Relaxed structures: Fd-3m CoAl2O4(100) on Fd-3m Ge(100)

1 cell of CoAl2O4(100) on 2 of Ge(100), with [01-1] along [001]; the film is strained by −0.8% and −0.8% in the plane and +0.9% along its normal. The learned potential PET-MAD placed the film on the substrate, for up to three pairs of terminations. DFT then relaxed up to 6 Å on each side of the interface, with the rest of the substrate held and the rest of the film rigid, and the same atoms of each slab alone.

The strained slab of Fd-3m CoAl2O4(100) alone (18 Al, 9 Co and 36 O atoms), relaxed in r2SCAN+rVV10:
63
Lattice="4.0008 4.0008 0 -4.0008 4.0008 0 0 0 33.6" pbc="T T F"
O -0.434 3.496 7.313
O 2.583 4.416 7.816
Al -0.926 2.046 7.967
Co 0.624 4.501 8.441
Al 3.409 3.729 9.506
O -2.731 3.87 9.451
O -0.325 1.714 9.63
O -0.609 5.787 9.633
Al 1.522 1.629 9.853
O 1.565 3.52 9.884
Co -1.578 2.858 10.672
O 3.423 3.588 11.535
O 1.692 1.773 11.663
Al 1.544 3.706 11.722
Al -0.423 5.728 11.686
O -0.354 3.831 11.84
O 1.446 5.621 11.819
Co 0.498 0.67 12.732
O 1.434 3.827 13.619
O -0.335 5.63 13.619
Al -0.451 3.728 13.747
Al 1.549 5.729 13.748
O -0.566 1.826 13.875
O -2.335 3.63 13.875
Co 2.549 2.727 14.765
O -0.549 3.612 15.655
O 1.648 5.844 15.656
Al -0.451 1.727 15.783
Al -2.452 3.727 15.783
O 1.451 1.611 15.912
O 3.648 3.844 15.911
Co 0.548 4.728 16.801
O -0.335 1.629 17.691
O -2.567 3.827 17.691
Al 1.549 1.728 17.82
Al 3.55 3.728 17.819
O 1.666 3.63 17.947
O -0.566 5.827 17.948
Co -1.452 2.727 18.837
O 1.648 1.843 19.728
O 3.451 3.612 19.727
Al 1.549 3.727 19.855
Al -0.451 5.728 19.856
O -0.353 3.844 19.983
O 1.451 5.612 19.984
Co 0.498 0.776 20.857
O 1.442 3.829 21.779
O -0.342 5.634 21.764
O -2.408 3.583 21.929
Al -0.471 3.73 21.874
Al 1.556 5.697 21.901
O -0.581 1.846 22.05
Co 2.679 2.855 22.907
Al -2.549 3.749 23.738
O -0.658 3.709 23.707
O 1.547 1.594 23.972
O 1.623 5.88 23.972
Al -0.436 1.865 24.09
O 3.689 3.994 24.13
Co 0.301 4.706 25.129
Al 1.848 2.139 25.657
O 0.243 2.69 25.792
O -0.707 5.704 26.331

The interface (18 Al, 9 Co, 32 Ge, 4 H and 36 O atoms), relaxed in r2SCAN+rVV10:
99
Lattice="4.0008 4.0008 0 -4.0008 4.0008 0 0 0 56" pbc="T T F"
H -1.188 2.007 6.773
H 1.194 2.016 6.768
H -1.188 6.008 6.773
H 1.194 6.016 6.768
Ge 0.005 2.009 7.712
Ge 0.005 6.01 7.712
Ge 0.003 0.008 9.09
Ge 0.003 4.009 9.09
Ge -1.997 4.005 10.499
Ge 2.004 4.005 10.499
Ge -2 2.005 11.92
Ge 2.001 2.005 11.92
Ge 0 2 13.336
Ge 0 6.001 13.336
Ge 0 0 14.751
Ge 0 4.001 14.751
Ge -2 4.001 16.165
Ge 2 4.001 16.165
Ge -2 2 17.58
Ge 2 2 17.58
Ge 0 2 18.994
Ge 0 6.001 18.994
Ge 0 0 20.409
Ge 0 4.001 20.409
Ge -2 4.001 21.823
Ge 2 4.001 21.823
Ge -2 2 23.238
Ge 2 2 23.238
Ge -0.008 1.985 24.596
Ge 0.006 5.997 24.714
Ge 0.051 0.079 26.087
Ge -0.05 3.902 26.063
Ge 1.996 3.889 27.381
Ge -1.98 4.041 27.634
Ge 1.257 5.898 28.64
Ge -1.274 6.026 28.965
O -0.176 3.391 30.27
O 1.903 5.258 30.284
Al 1.483 3.57 30.512
Co -1.128 2.401 31.452
O 1.986 3.228 32.288
O -0.319 5.534 32.563
O -0.007 1.199 32.665
O -2.268 3.464 32.702
Al -2.103 5.34 32.671
Al -0.145 7.312 32.707
Co 0.845 4.361 33.496
O -2.274 5.253 34.525
O -0.043 7.484 34.543
Al -0.158 1.367 34.612
Al -2.135 3.346 34.626
O -0.243 3.252 34.73
O 1.955 5.454 34.73
Co -1.149 6.348 35.66
O -0.259 1.452 36.529
O -2.027 3.255 36.529
Al -0.143 3.353 36.657
Al 1.857 5.353 36.656
O 1.742 3.452 36.785
O -0.027 5.256 36.785
Co -3.144 4.353 37.675
O -0.045 3.469 38.566
O 1.758 5.238 38.565
Al 1.857 3.353 38.693
Al -0.144 5.353 38.693
O -2.046 5.469 38.821
O -0.242 7.238 38.822
Co -1.145 2.353 39.711
O 1.973 3.255 40.601
O -0.259 5.453 40.601
Al -2.144 5.353 40.729
Al -0.143 7.354 40.73
O -0.027 1.255 40.857
O -2.259 3.452 40.857
Co 0.857 4.353 41.747
O -2.242 5.238 42.637
O -0.045 7.47 42.638
Al -0.144 1.352 42.765
Al -2.143 3.353 42.765
O -0.242 3.237 42.894
O 1.955 5.469 42.893
Co -1.192 6.402 43.77
O -0.25 1.455 44.684
O -2.036 3.262 44.674
Al -0.133 3.324 44.815
O -0.097 5.212 44.843
Al 1.838 5.358 44.786
O 1.734 3.472 44.964
Co -3.014 4.488 45.815
O 1.652 5.348 46.622
Al -0.241 5.385 46.654
O -0.066 3.511 46.881
O -0.145 7.237 46.893
Al 1.877 3.502 46.992
O -2.008 5.634 47.038
Co -1.386 2.342 48.056
Al 0.182 7.805 48.576
O 2.57 4.357 48.71
O -2.367 3.386 49.242

The strained slab of Fd-3m CoAl2O4(100) alone (18 Al, 9 Co and 36 O atoms), relaxed in r2SCAN+rVV10:
63
Lattice="4.0008 4.0008 0 -4.0008 4.0008 0 0 0 33.6" pbc="T T F"
O 1.875 5.114 7.312
O 0.891 2.034 7.815
Al 1.383 3.664 7.965
Co -1.068 2.118 8.44
O -0.422 5.487 9.45
Al -2.284 5.347 9.505
O 1.985 3.332 9.628
O -2.301 3.404 9.631
O -0.127 1.136 9.883
Al -0.169 7.247 9.852
Co 0.731 4.476 10.671
O -2.27 5.206 11.533
Al -0.148 1.323 11.72
Al -2.115 3.345 11.684
O 0 7.392 11.661
O -0.246 3.238 11.818
O 1.955 5.449 11.838
Co -1.194 6.288 12.73
O -0.258 1.444 13.617
O -2.027 3.247 13.616
Al -0.143 3.345 13.745
Al 1.858 5.345 13.744
O 1.743 3.444 13.873
O -0.026 5.248 13.873
Co -3.144 4.345 14.762
O -0.044 3.461 15.653
O 1.759 5.23 15.652
Al 1.858 3.345 15.781
Al -0.143 5.345 15.781
O -2.045 5.461 15.909
O -0.241 7.23 15.91
Co -1.144 2.345 16.799
O 1.974 3.247 17.689
O -0.258 5.445 17.689
Al -2.143 5.345 17.816
Al -0.143 7.346 17.817
O -0.026 1.247 17.945
O -2.258 3.444 17.945
Co 0.857 4.345 18.835
O -2.242 5.23 19.725
O -0.044 7.462 19.725
Al -0.143 1.344 19.853
Al -2.143 3.345 19.853
O -0.241 3.229 19.982
O 1.956 5.461 19.981
Co -1.191 6.394 20.858
O -0.249 1.447 21.771
O -2.035 3.254 21.762
Al -0.132 3.316 21.903
O -0.096 5.204 21.931
Al 1.839 5.35 21.873
O 1.735 3.465 22.052
Co -3.013 4.48 22.903
O 1.653 5.34 23.709
Al -0.24 5.377 23.741
O -0.066 3.503 23.969
O -0.145 7.229 23.981
Al 1.878 3.494 24.079
O -2.008 5.626 24.126
Co -1.385 2.334 25.143
Al 0.183 7.797 25.664
O 2.571 4.349 25.797
O -2.366 3.378 26.329
